Relaxed crystal structures

Be5Al6O14 (P21), relaxed in r2SCAN:
{"group": "P2_1", "cell": {"a": 7.226, "b": 4.439, "c": 12.476, "beta": 89.44}, "sites": [["Al", "2a", 0.1038, 0.25, 0.3224], ["Al", "2a", 0.1646, 0.2426, 0.5543], ["Al", "2a", 0.3387, 0.2484, 0.9518], ["Al", "2a", 0.3826, 0.2617, 0.1731], ["Al", "2a", 0.4818, 0.2393, 0.4055], ["Al", "2a", 0.759, 0.2564, 0.2424], ["Be", "2a", 0.0714, 0.6217, 0.9696], ["Be", "2a", 0.2463, 0.6809, 0.4222], ["Be", "2a", 0.5366, 0.6864, 0.2772], ["Be", "2a", 0.2504, 0.8337, 0.0894], ["Be", "2a", 0.9763, 0.8188, 0.2188], ["O", "2a", 0.1171, -0.0343, 0.9956], ["O", "2a", 0.1848, -0.0057, 0.2044], ["O", "2a", 0.2518, 0.0332, 0.4241], ["O", "2a", 0.3296, 0.0102, 0.6376], ["O", "2a", 0.4066, 0.0104, 0.8345], ["O", "2a", 0.4471, 0.002, 0.0622], ["O", "2a", 0.5377, 0.0384, 0.2757], ["O", "2a", 0.6222, 0.0041, 0.4918], ["O", "2a", 0.6681, -0.0072, 0.6931], ["O", "2a", 0.7443, -0.016, 0.93], ["O", "2a", 0.8267, -0.0224, 0.1328], ["O", "2a", 0.9029, -0.0064, 0.332], ["O", "2a", 0.9473, 0.0056, 0.5585], ["O", "2a", 0.0329, -0.0231, 0.7676]]}

Be2Al2O5 (P2221), relaxed in r2SCAN:
{"group": "P222_1", "cell": {"a": 13.66, "b": 5.134, "c": 4.714}, "sites": [["Al", "2b", 0.0989, 0.5, 0], ["Al", "2a", 0.1628, 0, 0], ["Be", "4e", 0.0943, 0.2315, 0.5776], ["O", "2c", 0, 0.6548, 0.25], ["O", "4e", 0.1024, 0.1945, 0.2598], ["O", "4e", 0.1796, 0.7191, 0.2097]]}

Mg5Ga6O14 (P-1), relaxed in r2SCAN:
{"group": "P-1", "cell": {"a": 5.9, "b": 8.27, "c": 10.545, "alpha": 101.35, "beta": 98.08, "gamma": 89.79}, "sites": [["Mg", "1d", 0.5, 0, 0], ["Mg", "1c", 0, 0.5, 0], ["Mg", "2i", 0.5706, 0.0615, 0.2822], ["Mg", "2i", 0.0709, 0.5802, 0.2852], ["Mg", "2i", 0.8525, 0.3611, 0.4161], ["Mg", "2i", 0.3571, 0.361, 0.4257], ["Ga", "2i", 0.036, 0.9228, 0.1434], ["Ga", "2i", 0.5357, 0.6482, 0.1433], ["Ga", "2i", 0.7848, 0.2846, 0.1379], ["Ga", "2i", 0.2849, 0.2855, 0.1405], ["Ga", "2i", 0.8569, 0.8529, 0.4313], ["Ga", "2i", 0.3569, 0.8479, 0.4216], ["O", "2i", -0.0018, 0.7485, -0.0059], ["O", "2i", 0.4988, 0.7486, -0.006], ["O", "2i", 0.7774, 0.0475, 0.1425], ["O", "2i", 0.2938, 0.0471, 0.1426], ["O", "2i", 0.7942, 0.5237, 0.1427], ["O", "2i", 0.277, 0.5244, 0.1426], ["O", "2i", 0.0733, 0.8267, 0.2937], ["O", "2i", 0.5738, 0.8213, 0.293], ["O", "2i", 0.0685, 0.3325, 0.2749], ["O", "2i", 0.5687, 0.3046, 0.275], ["O", "2i", 0.8467, 0.0959, 0.4417], ["O", "2i", 0.3735, 0.1061, 0.441], ["O", "2i", 0.8746, 0.6238, 0.4419], ["O", "2i", 0.3465, 0.6165, 0.4404]]}

Mg5Ga6O14 (P-1), relaxed in HSEsol:
{"group": "P-1", "cell": {"a": 5.856, "b": 8.21, "c": 10.465, "alpha": 101.35, "beta": 98.08, "gamma": 89.79}, "sites": [["Mg", "1d", 0.5, 0, 0], ["Mg", "1c", 0, 0.5, 0], ["Mg", "2i", 0.5708, 0.0617, 0.2823], ["Mg", "2i", 0.0709, 0.5801, 0.2851], ["Mg", "2i", 0.8524, 0.3613, 0.416], ["Mg", "2i", 0.357, 0.361, 0.4255], ["Ga", "2i", 0.0361, 0.9227, 0.1435], ["Ga", "2i", 0.5358, 0.6484, 0.1434], ["Ga", "2i", 0.7847, 0.2846, 0.1377], ["Ga", "2i", 0.2848, 0.2854, 0.1402], ["Ga", "2i", 0.8569, 0.853, 0.4313], ["Ga", "2i", 0.3569, 0.8482, 0.4217], ["O", "2i", -0.0018, 0.7488, -0.0059], ["O", "2i", 0.4989, 0.7482, -0.0059], ["O", "2i", 0.7777, 0.0478, 0.1424], ["O", "2i", 0.2935, 0.0474, 0.1425], ["O", "2i", 0.7939, 0.5234, 0.1426], ["O", "2i", 0.2773, 0.5241, 0.1426], ["O", "2i", 0.0732, 0.8271, 0.2939], ["O", "2i", 0.574, 0.8211, 0.2932], ["O", "2i", 0.0684, 0.3321, 0.2744], ["O", "2i", 0.5686, 0.3048, 0.2745], ["O", "2i", 0.8469, 0.0957, 0.4419], ["O", "2i", 0.3734, 0.1056, 0.4411], ["O", "2i", 0.8745, 0.624, 0.4419], ["O", "2i", 0.3466, 0.617, 0.4403]]}

Zn5Ga6O14 (P-1), relaxed in r2SCAN:
{"group": "P-1", "cell": {"a": 5.943, "b": 8.362, "c": 10.599, "alpha": 101.36, "beta": 98.17, "gamma": 89.81}, "sites": [["Ga", "1d", 0.5, 0, 0], ["Ga", "1c", 0, 0.5, 0], ["Ga", "2i", 0.5735, 0.065, 0.2846], ["Ga", "2i", 0.0688, 0.5779, 0.2853], ["Zn", "2i", 0.8547, 0.3572, 0.4225], ["Zn", "2i", 0.354, 0.3608, 0.4372], ["Zn", "2i", 0.0391, 0.915, 0.1444], ["Zn", "2i", 0.5341, 0.6572, 0.146], ["Ga", "2i", 0.7844, 0.2847, 0.1381], ["Ga", "2i", 0.2858, 0.2856, 0.1404], ["Zn", "2i", 0.8597, 0.8564, 0.4285], ["Ga", "2i", 0.3562, 0.8535, 0.4218], ["O", "2i", -0.0029, 0.7363, -0.0132], ["O", "2i", 0.4967, 0.7576, -0.0123], ["O", "2i", 0.7641, 0.0483, 0.1423], ["O", "2i", 0.3093, 0.0499, 0.1413], ["O", "2i", 0.808, 0.5225, 0.1418], ["O", "2i", 0.2613, 0.5211, 0.1412], ["O", "2i", 0.0848, 0.8097, 0.295], ["O", "2i", 0.5631, 0.8391, 0.2953], ["O", "2i", 0.072, 0.337, 0.2775], ["O", "2i", 0.57, 0.3012, 0.2761], ["O", "2i", 0.8287, 0.1052, 0.4347], ["O", "2i", 0.3826, 0.1077, 0.433], ["O", "2i", 0.8768, 0.6099, 0.4292], ["O", "2i", 0.3451, 0.6103, 0.4289]]}

Mg5Al6O14 (P-1), relaxed in r2SCAN:
{"group": "P-1", "cell": {"a": 5.799, "b": 5.729, "c": 14.269, "alpha": 95.71, "beta": 96.24, "gamma": 89.99}, "sites": [["Al", "1a", 0, 0, 0], ["Al", "1c", 0, 0.5, 0], ["Al", "2i", 0.2843, 0.7855, 0.1431], ["Al", "2i", 0.793, 0.7853, 0.1433], ["Al", "2i", 0.5733, 0.0731, 0.2769], ["Al", "2i", 0.5729, 0.567, 0.2781], ["Al", "2i", 0.8677, 0.3528, 0.4247], ["Mg", "2i", 0.3524, 0.3543, 0.424], ["Mg", "2i", 0.339, 0.8594, 0.4175], ["Mg", "2i", 0.8659, 0.8559, 0.4185], ["Mg", "2i", 0.5172, 0.2675, 0.0676], ["Mg", "2i", 0.0593, 0.3026, 0.2156], ["O", "2i", 0.2169, 0.2483, -0.0076], ["O", "2i", 0.7775, 0.2482, -0.0079], ["O", "2i", 0.5415, 0.0078, 0.1462], ["O", "2i", 0.5412, 0.5658, 0.1467], ["O", "2i", 0.0362, 0.0063, 0.1354], ["O", "2i", 0.0363, 0.5606, 0.1357], ["O", "2i", 0.3663, 0.321, 0.2841], ["O", "2i", 0.7995, 0.3247, 0.294], ["O", "2i", 0.3572, 0.8206, 0.2786], ["O", "2i", 0.789, 0.8202, 0.2781], ["O", "2i", 0.099, 0.1216, 0.4326], ["O", "2i", 0.1053, 0.6001, 0.4399], ["O", "2i", 0.6169, 0.1135, 0.4249], ["O", "2i", 0.6149, 0.5993, 0.4218]]}

Mg5Al6O14 (P-1), relaxed in r2SCAN:
{"group": "P-1", "cell": {"a": 5.802, "b": 5.742, "c": 16.261, "alpha": 84.62, "beta": 95.07, "gamma": 119.5}, "sites": [["Mg", "1a", 0, 0, 0], ["Mg", "1d", 0.5, 0, 0], ["Mg", "1c", 0, 0.5, 0], ["Mg", "1e", 0.5, 0.5, 0], ["Mg", "2i", 0.3681, 0.6194, 0.2487], ["Mg", "2i", 0.0447, 0.9317, 0.3339], ["Mg", "2i", 0.0644, 0.406, 0.4319], ["Al", "2i", 0.856, 0.6444, 0.1489], ["Al", "2i", 0.3416, 0.1319, 0.1489], ["Al", "2i", 0.8559, 0.1334, 0.1488], ["Al", "2i", 0.7054, 0.2759, 0.29], ["Al", "2i", 0.5611, 0.4273, 0.4258], ["Al", "2i", 0.5676, 0.9161, 0.4287], ["O", "2i", 0.6799, 0.3206, 0.0726], ["O", "2i", 0.1669, 0.2979, 0.0765], ["O", "2i", 0.6994, 0.8296, 0.076], ["O", "2i", 0.1672, 0.8282, 0.0766], ["O", "2i", 0.028, 0.9595, 0.2056], ["O", "2i", 0.5473, 0.439, 0.2071], ["O", "2i", -0.0129, 0.438, 0.209], ["O", "2i", 0.5479, 0.9999, 0.2072], ["O", "2i", 0.3951, 0.6041, 0.3673], ["O", "2i", 0.8497, 0.5562, 0.3578], ["O", "2i", 0.4205, 0.1166, 0.36], ["O", "2i", 0.8484, 0.1007, 0.3579], ["O", "2i", 0.7158, 0.2397, 0.4961], ["O", "2i", 0.2888, 0.274, 0.5042]]}

Mg5Al6O14 (P1), relaxed in r2SCAN:
{"group": "P1", "cell": {"a": 5.785, "b": 5.754, "c": 16.246, "alpha": 84.39, "beta": 95.15, "gamma": 119.48}, "sites": [["Mg", "1a", 0, 0, 0], ["Mg", "1a", 0.5036, 0.0041, -0.0033], ["Mg", "1a", 0.0043, 0.5017, 0.0013], ["Mg", "1a", 0.5036, 0.5011, -0.0035], ["Mg", "1a", 0.3691, 0.6192, 0.2461], ["Mg", "1a", 0.6095, 0.3692, 0.7568], ["Mg", "1a", 0.045, 0.9305, 0.3316], ["Mg", "1a", 0.9363, 0.0594, 0.6717], ["Mg", "1a", 0.0631, 0.4056, 0.4314], ["Al", "1a", 0.911, 0.5779, 0.5715], ["Al", "1a", 0.8572, 0.6451, 0.1485], ["Al", "1a", 0.1254, 0.3461, 0.8517], ["Al", "1a", 0.3447, 0.1326, 0.148], ["Mg", "1a", 0.6377, 0.8588, 0.8512], ["Al", "1a", 0.857, 0.1326, 0.1483], ["Al", "1a", 0.1256, 0.8589, 0.8518], ["Al", "1a", 0.7079, 0.2765, 0.289], ["Al", "1a", 0.2722, 0.7138, 0.7136], ["Al", "1a", 0.5605, 0.4239, 0.4255], ["Al", "1a", 0.4241, 0.5698, 0.5748], ["Al", "1a", 0.5636, 0.9084, 0.4262], ["Al", "1a", 0.4171, 0.0758, 0.571], ["O", "1a", 0.6776, 0.3179, 0.0759], ["O", "1a", 0.3124, 0.6765, 0.9277], ["O", "1a", 0.1682, 0.2964, 0.0793], ["O", "1a", 0.841, 0.6953, 0.9281], ["O", "1a", 0.6992, 0.8287, 0.0782], ["O", "1a", 0.3009, 0.1711, 0.9243], ["O", "1a", 0.1691, 0.8285, 0.0797], ["O", "1a", 0.8406, 0.186, 0.9278], ["O", "1a", 0.0292, 0.9582, 0.2075], ["O", "1a", 0.9704, 0.042, 0.7927], ["O", "1a", 0.5492, 0.4366, 0.21], ["O", "1a", 0.4139, 0.5374, 0.785], ["O", "1a", 0.9877, 0.4358, 0.2115], ["O", "1a", -0.0113, 0.5523, 0.7892], ["O", "1a", 0.5508, 0.0004, 0.2106], ["O", "1a", 0.4127, -0.0083, 0.7846], ["O", "1a", 0.398, 0.6027, 0.3679], ["O", "1a", 0.6007, 0.3973, 0.6325], ["O", "1a", 0.8508, 0.5547, 0.3596], ["O", "1a", 0.1126, 0.4382, 0.6341], ["O", "1a", 0.4229, 0.1136, 0.3639], ["O", "1a", 0.5562, 0.8752, 0.6384], ["O", "1a", 0.8497, 0.0983, 0.3614], ["O", "1a", 0.1123, 0.8753, 0.6329], ["O", "1a", 0.7267, 0.2621, 0.5023], ["O", "1a", 0.2762, 0.7584, 0.5026], ["O", "1a", 0.2873, 0.276, 0.5043], ["O", "1a", 0.7162, 0.7202, 0.5003]]}

Mg5Al6O14 (P-1), relaxed in r2SCAN:
{"group": "P-1", "cell": {"a": 5.736, "b": 8.108, "c": 10.389, "alpha": 101.91, "beta": 98, "gamma": 89.81}, "sites": [["Al", "1d", 0.5, 0, 0], ["Al", "1c", 0, 0.5, 0], ["Mg", "2i", 0.5694, 0.0642, 0.2795], ["Al", "2i", 0.0711, 0.5769, 0.2834], ["Mg", "2i", 0.8529, 0.3559, 0.4172], ["Mg", "2i", 0.358, 0.3586, 0.4274], ["Mg", "2i", 0.0354, 0.9167, 0.1415], ["Mg", "2i", 0.5368, 0.6559, 0.1474], ["Al", "2i", 0.7815, 0.285, 0.1354], ["Al", "2i", 0.2866, 0.2854, 0.1377], ["Al", "2i", 0.8555, 0.855, 0.428], ["Al", "2i", 0.3571, 0.854, 0.4227], ["O", "2i", -0.0038, 0.7293, -0.0144], ["O", "2i", 0.4974, 0.754, -0.0125], ["O", "2i", 0.7645, 0.0556, 0.1342], ["O", "2i", 0.3026, 0.0548, 0.1336], ["O", "2i", 0.8154, 0.5219, 0.1429], ["O", "2i", 0.2559, 0.5223, 0.1428], ["O", "2i", 0.0756, 0.8112, 0.301], ["O", "2i", 0.5771, 0.8318, 0.3068], ["O", "2i", 0.0709, 0.3398, 0.2778], ["O", "2i", 0.568, 0.3148, 0.2748], ["O", "2i", 0.8524, 0.0967, 0.4449], ["O", "2i", 0.3694, 0.1053, 0.4422], ["O", "2i", 0.877, 0.6215, 0.4315], ["O", "2i", 0.3396, 0.6172, 0.4312]]}
